Relaxed surfaces of Co2MnGe (Fm-3m)

Miller indices refer to the conventional cell with roughly a = 5.7 Å. A slab's termination, or an adsorbate's site, needn't be the most stable one. Unless it was free, the lattice is the bulk crystal's, which may come from another functional.

A (110) slab with O added as an adsorbate (Co20Ge10Mn10O, net moment 50.7 μB), relaxed in RPBE with the first 24 atoms held:
41
Lattice="4.0873 5.7803 0 -4.0873 5.7803 0 0 0 22.4546" pbc="T T F"
Mn 0 0 5.814
Ge 0 2.89 5.838
Mn 0 5.78 5.814
Ge 0 8.67 5.838
Co -2.044 4.263 5.995
Co 2.044 4.263 5.995
Co -2.044 7.298 5.995
Co 2.044 7.298 5.995
Co 0 1.448 7.942
Co 0 4.333 7.942
Ge -2.044 5.78 7.909
Ge 2.044 5.78 7.909
Co 0 7.228 7.942
Co 0 10.113 7.942
Mn -2.044 2.89 7.966
Mn 2.044 2.89 7.966
Mn 0 0 9.977
Ge 0 2.89 9.977
Co -2.044 4.35 9.977
Co 2.044 4.35 9.977
Mn 0 5.78 9.977
Co -2.044 7.21 9.977
Co 2.044 7.21 9.977
Ge 0 8.67 9.977
Co 0.02 1.432 12.029
Mn 2.044 2.914 12
Co -0.02 4.348 12.029
Ge -2.044 5.78 11.989
Co -0.02 7.213 12.029
Mn 2.044 8.647 12
Co 0.02 10.128 12.029
Ge 2.044 5.78 12.055
Co -2.044 4.185 14.019
Co 2.044 4.322 13.983
Co 2.044 7.239 13.983
Co -2.044 7.375 14.019
Ge 0 2.89 14.081
Ge 0 8.67 14.081
Mn -4.035 5.78 14.26
Mn -0.052 5.78 14.26
O -2.044 5.78 15.065

A (110) slab with O added as an adsorbate (Co20Ge10Mn10O, net moment 50 μB), relaxed in RPBE with the first 24 atoms held:
41
Lattice="4.0873 5.7803 0 -4.0873 5.7803 0 0 0 22.4546" pbc="T T F"
Mn 0 0 5.814
Ge 0 2.89 5.838
Mn 0 5.78 5.814
Ge 0 8.67 5.838
Co -2.044 4.263 5.995
Co 2.044 4.263 5.995
Co -2.044 7.298 5.995
Co 2.044 7.298 5.995
Co 0 1.448 7.942
Co 0 4.333 7.942
Ge -2.044 5.78 7.909
Ge 2.044 5.78 7.909
Co 0 7.228 7.942
Co 0 10.113 7.942
Mn -2.044 2.89 7.966
Mn 2.044 2.89 7.966
Mn 0 0 9.977
Ge 0 2.89 9.977
Co -2.044 4.35 9.977
Co 2.044 4.35 9.977
Mn 0 5.78 9.977
Co -2.044 7.21 9.977
Co 2.044 7.21 9.977
Ge 0 8.67 9.977
Co 0.002 1.441 12.034
Mn -2.038 2.902 11.998
Co 0.006 4.342 12.021
Ge -2.035 5.78 11.979
Co 0.006 7.219 12.021
Mn -2.038 8.658 11.998
Co 0.002 10.12 12.034
Ge 2.054 5.78 12.068
Co 2.052 4.225 13.981
Co -2.066 4.359 14.004
Co -2.066 7.202 14.004
Co 2.052 7.336 13.981
Ge -0.019 2.934 14.103
Ge -0.019 8.626 14.103
Mn 0.074 5.78 14.183
Mn 4.027 5.78 14.191
O -2.568 5.78 15.19
